Relaxed structures: Fm-3m Li2S(111) on P4mm PbTiO3(100)

6 cells of Li2S(111) on 5 of PbTiO3(100), with [10-1] along [010]; the film is strained by −0.6% and −2.7% in the plane and +0.8% along its normal. The learned potential PET-MAD placed the film on the substrate, for up to three pairs of terminations. DFT then relaxed up to 6 Å on each side of the interface, with the rest of the substrate held and the rest of the film rigid, and the same atoms of each slab alone.

The interface (72 Li, 75 O, 25 Pb, 36 S and 25 Ti atoms), relaxed in r2SCAN+rVV10:
233
Lattice="3.8953 0 0 0 20.6647 0 0 0 50.4" pbc="T T F"
O 1.945 2.581 6.564
Pb 0.01 3.959 6.576
O 1.945 6.714 6.564
Pb 0.01 8.092 6.576
O 1.945 10.847 6.564
Pb 0.01 12.225 6.576
O 1.945 14.98 6.564
Pb 0.01 16.358 6.576
O 1.945 19.113 6.564
Pb 0.01 20.491 6.576
O 1.941 0.439 8.425
Ti 1.952 2.214 8.412
O 3.893 2.579 8.444
O 1.941 4.572 8.425
Ti 1.952 6.347 8.412
O 3.893 6.712 8.444
O 1.941 8.704 8.425
Ti 1.952 10.479 8.412
O 3.893 10.844 8.444
O 1.941 12.838 8.425
Ti 1.952 14.613 8.412
O 3.893 14.977 8.444
O 1.941 16.97 8.425
Ti 1.952 18.745 8.412
O 3.893 19.11 8.444
O 1.944 2.558 10.416
Pb 0.008 4.118 10.44
O 1.944 6.691 10.416
Pb 0.008 8.251 10.44
O 1.944 10.824 10.416
Pb 0.008 12.384 10.44
O 1.944 14.957 10.416
Pb 0.008 16.517 10.44
O 1.944 19.09 10.416
Pb 0.008 20.65 10.44
O 1.948 0.443 12.35
Ti 1.948 2.231 12.35
O 0 2.542 12.35
O 1.948 4.576 12.35
Ti 1.948 6.364 12.35
O 0 6.676 12.35
O 1.948 8.709 12.35
Ti 1.948 10.496 12.35
O 0 10.808 12.35
O 1.948 12.842 12.35
Ti 1.948 14.629 12.35
O 0 14.941 12.35
O 1.948 16.975 12.35
Ti 1.948 18.762 12.35
O 0 19.074 12.35
Pb 0 0.016 14.298
O 1.948 2.542 14.298
Pb 0 4.149 14.298
O 1.948 6.676 14.298
Pb 0 8.282 14.298
O 1.948 10.808 14.298
Pb 0 12.415 14.298
O 1.948 14.941 14.298
Pb 0 16.548 14.298
O 1.948 19.074 14.298
O 1.948 0.443 16.245
Ti 1.948 2.231 16.245
O 0 2.542 16.245
O 1.948 4.576 16.245
Ti 1.948 6.364 16.245
O 0 6.676 16.245
O 1.948 8.709 16.245
Ti 1.948 10.496 16.245
O 0 10.808 16.245
O 1.948 12.842 16.245
Ti 1.948 14.629 16.245
O 0 14.941 16.245
O 1.948 16.975 16.245
Ti 1.948 18.762 16.245
O 0 19.074 16.245
Pb 0 0.016 18.193
O 1.948 2.542 18.193
Pb 0 4.149 18.193
O 1.948 6.676 18.193
Pb 0 8.282 18.193
O 1.948 10.808 18.193
Pb 0 12.415 18.193
O 1.948 14.941 18.193
Pb 0 16.548 18.193
O 1.948 19.074 18.193
O 1.936 0.4 20.071
Ti 1.927 2.159 20.097
O 3.864 2.519 20.098
O 0.023 10.831 20.134
O 1.934 12.903 20.128
Ti 1.934 14.685 20.112
O 3.86 14.97 20.123
O 1.937 16.97 20.079
Ti 1.936 18.745 20.107
O 0.007 19.052 20.102
O 1.955 4.635 20.204
Ti 1.939 6.432 20.198
O 0.047 6.68 20.199
O 1.981 8.705 20.207
Ti 1.982 10.462 20.15
O 1.844 2.407 22.022
Pb 3.828 4.066 21.989
Pb 0.077 12.58 21.96
O 2.005 19.033 22.05
O 1.996 10.936 22.073
O 1.833 15.041 22.055
Pb 3.801 16.63 22.075
Pb 3.891 20.608 22.082
O 2.088 6.594 22.291
Pb 0.152 8.359 22.656
Ti 1.72 2.068 23.915
O 3.73 2.371 23.924
O 1.866 0.313 23.988
O 1.963 4.278 23.967
Ti 2.121 10.883 23.963
O 0.096 11.102 24.007
O 1.83 13.044 23.986
Ti 1.756 14.808 23.975
O 3.719 15.063 23.98
O 1.969 17.008 24.019
Ti 2.029 18.77 24.015
O 0.093 19.057 23.972
Ti 2.07 6.004 24.063
O 2.114 9.091 24.159
O 0.196 6.482 24.265
Li 0.407 12.586 25.367
Li 3.329 3.477 25.509
Li 3.275 16.469 25.456
Li 0.465 20.429 25.465
Li 2.502 9.271 26.071
Li 0.399 6.546 26.166
S 2.489 19.046 26.54
S 1.087 1.989 26.581
S 2.417 11.717 26.633
S 1.21 15.352 26.578
S 2.446 5.379 26.756
S 0.553 8.547 27.111
Li 2.82 0.688 27.428
Li 2.964 14.084 27.404
Li 0.735 17.731 27.404
Li 0.704 4.092 27.63
Li 0.514 10.771 27.619
Li 2.503 7.489 27.856
Li 0.818 1.741 29.131
Li 0.852 15.437 29.083
Li 2.634 18.948 29.095
Li 2.567 11.977 29.182
Li 2.634 5.192 29.263
Li 0.662 8.598 29.405
S 0.705 17.767 29.942
S 2.722 0.567 29.959
S 0.696 4 30.027
S 2.737 14.297 29.969
S 0.665 10.893 30.085
S 2.632 7.415 30.178
Li 2.662 2.832 30.874
Li 0.715 6.276 30.874
Li 2.662 9.72 30.874
Li 0.715 13.164 30.874
Li 2.662 16.608 30.874
Li 0.715 20.052 30.874
Li 2.664 0.55 32.502
Li 0.716 3.994 32.502
Li 2.664 7.438 32.502
Li 0.716 10.882 32.502
Li 2.664 14.326 32.502
Li 0.716 17.771 32.502
S 2.663 2.839 33.336
S 0.716 6.283 33.336
S 2.663 9.727 33.336
S 0.716 13.171 33.336
S 2.663 16.615 33.336
S 0.716 20.059 33.336
Li 0.715 1.683 34.167
Li 2.662 5.128 34.167
Li 0.715 8.572 34.167
Li 2.662 12.016 34.167
Li 0.715 15.46 34.167
Li 2.662 18.904 34.167
Li 2.664 2.846 35.796
Li 0.716 6.29 35.796
Li 2.664 9.734 35.796
Li 0.716 13.178 35.796
Li 2.664 16.623 35.796
Li 0.716 20.067 35.796
S 0.716 1.691 36.629
S 2.663 5.135 36.629
S 0.716 8.579 36.629
S 2.663 12.023 36.629
S 0.716 15.467 36.629
S 2.663 18.911 36.629
Li 2.662 0.535 37.461
Li 0.715 3.98 37.461
Li 2.662 7.424 37.461
Li 0.715 10.868 37.461
Li 2.662 14.312 37.461
Li 0.715 17.756 37.461
Li 0.716 1.698 39.09
Li 2.664 5.142 39.09
Li 0.716 8.586 39.09
Li 2.664 12.03 39.09
Li 0.716 15.475 39.09
Li 2.664 18.919 39.09
S 2.661 0.542 39.905
S 0.714 3.986 39.905
S 2.661 7.43 39.905
S 0.714 10.874 39.905
S 2.661 14.318 39.905
S 0.714 17.762 39.905
Li 2.66 2.832 40.745
Li 0.712 6.276 40.745
Li 2.66 9.72 40.745
Li 0.712 13.164 40.745
Li 2.66 16.608 40.745
Li 0.712 20.052 40.745
Li 2.668 0.542 42.351
Li 0.72 3.987 42.351
Li 2.668 7.431 42.351
Li 0.72 10.875 42.351
Li 2.668 14.319 42.351
Li 0.72 17.763 42.351
S 2.663 2.839 43.22
S 0.716 6.283 43.22
S 2.663 9.727 43.22
S 0.716 13.171 43.22
S 2.663 16.616 43.22
S 0.716 20.06 43.22
Li 0.714 1.686 43.914
Li 2.661 5.13 43.914
Li 0.714 8.574 43.914
Li 2.661 12.018 43.914
Li 0.714 15.462 43.914
Li 2.661 18.906 43.914

The strained slab of Fm-3m Li2S(111) alone (72 Li and 36 S atoms), relaxed in r2SCAN+rVV10:
108
Lattice="3.8953 0 0 0 20.6647 0 0 0 32" pbc="T T F"
Li 2.65 2.847 7.076
Li 0.703 6.292 7.074
Li 2.651 9.736 7.073
Li 0.701 13.18 7.077
Li 2.65 16.623 7.08
Li 0.701 20.067 7.075
S 0.703 1.693 7.763
S 2.651 5.138 7.766
S 0.703 8.582 7.763
S 2.65 12.026 7.764
S 0.704 15.469 7.766
S 2.651 18.915 7.765
Li 2.65 0.544 8.624
Li 0.705 3.988 8.627
Li 2.653 7.434 8.624
Li 0.701 10.876 8.627
Li 2.65 14.321 8.627
Li 0.704 17.767 8.626
Li 0.704 1.703 10.232
Li 2.65 5.149 10.233
Li 0.703 8.59 10.23
Li 2.649 12.034 10.231
Li 0.703 15.479 10.232
Li 2.649 18.928 10.238
S 2.652 0.547 11.07
S 0.703 3.991 11.073
S 2.65 7.435 11.072
S 0.702 10.878 11.072
S 2.65 14.322 11.072
S 0.703 17.769 11.074
Li 2.65 2.834 11.887
Li 0.702 6.278 11.887
Li 2.65 9.722 11.887
Li 0.702 13.166 11.887
Li 2.65 16.61 11.887
Li 0.702 20.055 11.887
Li 2.651 0.552 13.515
Li 0.704 3.997 13.515
Li 2.651 7.441 13.515
Li 0.704 10.885 13.515
Li 2.651 14.329 13.515
Li 0.704 17.773 13.515
S 2.651 2.841 14.349
S 0.703 6.285 14.349
S 2.651 9.729 14.349
S 0.703 13.174 14.349
S 2.651 16.618 14.349
S 0.703 20.062 14.349
Li 0.702 1.686 15.18
Li 2.65 5.13 15.18
Li 0.702 8.574 15.18
Li 2.65 12.018 15.18
Li 0.702 15.462 15.18
Li 2.65 18.907 15.18
Li 2.651 2.849 16.809
Li 0.704 6.293 16.809
Li 2.651 9.737 16.809
Li 0.704 13.181 16.809
Li 2.651 16.625 16.809
Li 0.704 20.069 16.809
S 0.703 1.693 17.642
S 2.651 5.137 17.642
S 0.703 8.581 17.642
S 2.651 12.025 17.642
S 0.703 15.47 17.642
S 2.651 18.914 17.642
Li 2.65 0.538 18.474
Li 0.702 3.982 18.474
Li 2.65 7.426 18.474
Li 0.702 10.87 18.474
Li 2.65 14.314 18.474
Li 0.702 17.759 18.474
Li 0.704 1.7 20.102
Li 2.651 5.145 20.102
Li 0.704 8.589 20.102
Li 2.651 12.033 20.102
Li 0.704 15.477 20.102
Li 2.651 18.921 20.102
S 2.649 0.544 20.918
S 0.701 3.988 20.918
S 2.649 7.433 20.918
S 0.701 10.877 20.918
S 2.649 14.321 20.918
S 0.701 17.765 20.918
Li 2.647 2.834 21.758
Li 0.7 6.278 21.758
Li 2.647 9.722 21.758
Li 0.7 13.166 21.758
Li 2.647 16.61 21.758
Li 0.7 20.055 21.758
Li 2.655 0.545 23.364
Li 0.707 3.989 23.364
Li 2.655 7.433 23.364
Li 0.707 10.877 23.364
Li 2.655 14.321 23.364
Li 0.707 17.765 23.364
S 2.651 2.841 24.233
S 0.703 6.286 24.233
S 2.651 9.73 24.233
S 0.703 13.174 24.233
S 2.651 16.618 24.233
S 0.703 20.062 24.233
Li 0.701 1.688 24.927
Li 2.649 5.132 24.927
Li 0.701 8.576 24.927
Li 2.649 12.02 24.927
Li 0.701 15.464 24.927
Li 2.649 18.909 24.927

The interface (72 Li, 75 O, 25 Pb, 36 S and 25 Ti atoms), relaxed in r2SCAN+rVV10:
233
Lattice="3.8953 0 0 0 20.6647 0 0 0 51.2" pbc="T T F"
O 0.003 2.51 6.779
O 0.003 6.643 6.779
O 0.003 10.776 6.779
O 0.003 14.909 6.779
O 0.003 19.042 6.779
O 1.948 0.468 6.889
O 1.948 4.601 6.889
O 1.948 8.734 6.889
O 1.948 12.867 6.889
O 1.948 16.999 6.889
Ti 1.946 2.236 6.968
Ti 1.946 6.369 6.968
Ti 1.946 10.502 6.968
Ti 1.946 14.635 6.968
Ti 1.946 18.768 6.968
Pb 0 0.076 8.633
Pb 0 4.209 8.633
Pb 0 8.342 8.633
Pb 0 12.475 8.633
Pb 0 16.608 8.633
O 1.948 2.512 8.778
O 1.948 6.645 8.778
O 1.948 10.778 8.778
O 1.948 14.911 8.778
O 1.948 19.044 8.778
O 1.946 0.462 10.743
O 0.001 2.549 10.741
O 1.946 4.594 10.743
O 0.001 6.682 10.741
O 1.946 8.727 10.743
O 0.001 10.815 10.741
O 1.946 12.86 10.743
O 0.001 14.948 10.741
O 1.946 16.993 10.743
O 0.001 19.081 10.741
Ti 1.941 2.227 10.763
Ti 1.941 6.36 10.763
Ti 1.941 10.492 10.763
Ti 1.941 14.626 10.763
Ti 1.941 18.758 10.763
Pb 0 0.016 12.677
O 1.948 2.542 12.677
Pb 0 4.149 12.677
O 1.948 6.676 12.677
Pb 0 8.282 12.677
O 1.948 10.808 12.677
Pb 0 12.415 12.677
O 1.948 14.941 12.677
Pb 0 16.548 12.677
O 1.948 19.074 12.677
O 1.948 0.443 14.624
Ti 1.948 2.231 14.624
O 0 2.542 14.624
O 1.948 4.576 14.624
Ti 1.948 6.364 14.624
O 0 6.676 14.624
O 1.948 8.709 14.624
Ti 1.948 10.496 14.624
O 0 10.808 14.624
O 1.948 12.842 14.624
Ti 1.948 14.629 14.624
O 0 14.941 14.624
O 1.948 16.975 14.624
Ti 1.948 18.762 14.624
O 0 19.074 14.624
Pb 0 0.016 16.572
O 1.948 2.542 16.572
Pb 0 4.149 16.572
O 1.948 6.676 16.572
Pb 0 8.282 16.572
O 1.948 10.808 16.572
Pb 0 12.415 16.572
O 1.948 14.941 16.572
Pb 0 16.548 16.572
O 1.948 19.074 16.572
O 1.948 0.443 18.52
Ti 1.948 2.231 18.52
O 0 2.542 18.52
O 1.948 4.576 18.52
Ti 1.948 6.364 18.52
O 0 6.676 18.52
O 1.948 8.709 18.52
Ti 1.948 10.496 18.52
O 0 10.808 18.52
O 1.948 12.842 18.52
Ti 1.948 14.629 18.52
O 0 14.941 18.52
O 1.948 16.975 18.52
Ti 1.948 18.762 18.52
O 0 19.074 18.52
Pb 3.873 4.133 20.418
O 1.97 6.721 20.43
Pb 0.018 8.293 20.401
O 1.924 10.817 20.444
Pb 3.886 12.41 20.431
Pb 0.003 20.651 20.438
O 1.933 2.555 20.461
O 2.003 14.922 20.471
Pb 0.038 16.507 20.486
O 1.917 19.081 20.472
O 3.857 2.603 22.419
O 1.983 4.636 22.358
Ti 1.985 6.427 22.388
O 0.043 6.711 22.373
O 1.919 8.704 22.378
Ti 1.926 10.49 22.403
O 3.854 10.788 22.392
O 1.991 12.788 22.401
Ti 2.015 14.569 22.443
O 1.978 16.902 22.448
O 3.856 19.107 22.393
Ti 1.892 2.337 22.483
O 0.097 14.892 22.451
Ti 1.958 18.664 22.466
O 1.863 0.527 22.556
Pb 0.098 20.648 24.132
Pb 3.699 4.322 24.208
O 1.898 2.79 24.335
O 2.049 6.733 24.299
Pb 0.249 8.285 24.264
O 1.818 10.756 24.321
Pb 3.752 12.233 24.319
O 1.82 19.059 24.3
O 2.16 14.793 24.374
Pb 0.204 16.168 24.544
Li 1.441 18.437 25.998
Li 1.57 3.043 26.183
Li 2.516 6.68 26.161
Li 1.376 10.432 26.244
Li 2.603 14.12 26.271
Li 3.13 0.131 26.944
S 3.037 4.601 27.228
S 1.008 8.132 27.207
S 3.115 11.636 27.215
S 0.761 15.078 27.256
S 3.272 18.544 27.368
S 1.184 1.185 27.486
Li 3.022 9.283 28.044
Li 1.02 5.781 28.066
Li 1.072 12.79 28.079
Li 2.807 16.304 28.066
Li 3.162 2.456 28.241
Li 1.247 19.598 28.324
Li 3.019 4.713 29.746
Li 1.076 8.142 29.705
Li 3.051 11.595 29.718
Li 0.991 15.05 29.726
Li 3.117 18.463 29.823
Li 1.126 1.258 29.867
S 3.06 2.425 30.644
S 1.082 5.856 30.57
S 3.029 9.303 30.564
S 1.096 12.755 30.573
S 2.983 16.198 30.591
S 1.13 19.63 30.67
Li 3.039 0.131 31.441
Li 1.091 3.575 31.441
Li 3.039 7.019 31.441
Li 1.091 10.463 31.441
Li 3.039 13.908 31.441
Li 1.091 17.352 31.441
Li 3.041 2.413 33.069
Li 1.093 5.857 33.069
Li 3.041 9.301 33.069
Li 1.093 12.745 33.069
Li 3.041 16.189 33.069
Li 1.093 19.633 33.069
S 3.04 0.124 33.902
S 1.092 3.568 33.902
S 3.04 7.012 33.902
S 1.092 10.456 33.902
S 3.04 13.9 33.902
S 1.092 17.345 33.902
Li 1.091 1.279 34.734
Li 3.039 4.723 34.734
Li 1.091 8.167 34.734
Li 3.039 11.611 34.734
Li 1.091 15.056 34.734
Li 3.039 18.5 34.734
Li 3.041 0.117 36.363
Li 1.093 3.561 36.363
Li 3.041 7.005 36.363
Li 1.093 10.449 36.363
Li 3.041 13.893 36.363
Li 1.093 17.337 36.363
S 1.092 1.272 37.196
S 3.04 4.716 37.196
S 1.092 8.16 37.196
S 3.04 11.604 37.196
S 1.092 15.048 37.196
S 3.04 18.492 37.196
Li 3.039 2.427 38.028
Li 1.091 5.871 38.028
Li 3.039 9.315 38.028
Li 1.091 12.76 38.028
Li 3.039 16.204 38.028
Li 1.091 19.648 38.028
Li 1.093 1.265 39.656
Li 3.041 4.709 39.656
Li 1.093 8.153 39.656
Li 3.041 11.597 39.656
Li 1.093 15.041 39.656
Li 3.041 18.485 39.656
S 3.038 2.421 40.471
S 1.09 5.865 40.471
S 3.038 9.309 40.471
S 1.09 12.753 40.471
S 3.038 16.197 40.471
S 1.09 19.641 40.471
Li 3.036 0.131 41.312
Li 1.089 3.575 41.312
Li 3.036 7.019 41.312
Li 1.089 10.463 41.312
Li 3.036 13.908 41.312
Li 1.089 17.352 41.312
Li 3.044 2.42 42.918
Li 1.097 5.864 42.918
Li 3.044 9.309 42.918
Li 1.097 12.753 42.918
Li 3.044 16.197 42.918
Li 1.097 19.641 42.918
S 3.04 0.124 43.787
S 1.092 3.568 43.787
S 3.04 7.012 43.787
S 1.092 10.456 43.787
S 3.04 13.9 43.787
S 1.092 17.344 43.787
Li 1.09 1.277 44.48
Li 3.038 4.721 44.48
Li 1.09 8.165 44.48
Li 3.038 11.609 44.48
Li 1.09 15.054 44.48
Li 3.038 18.498 44.48
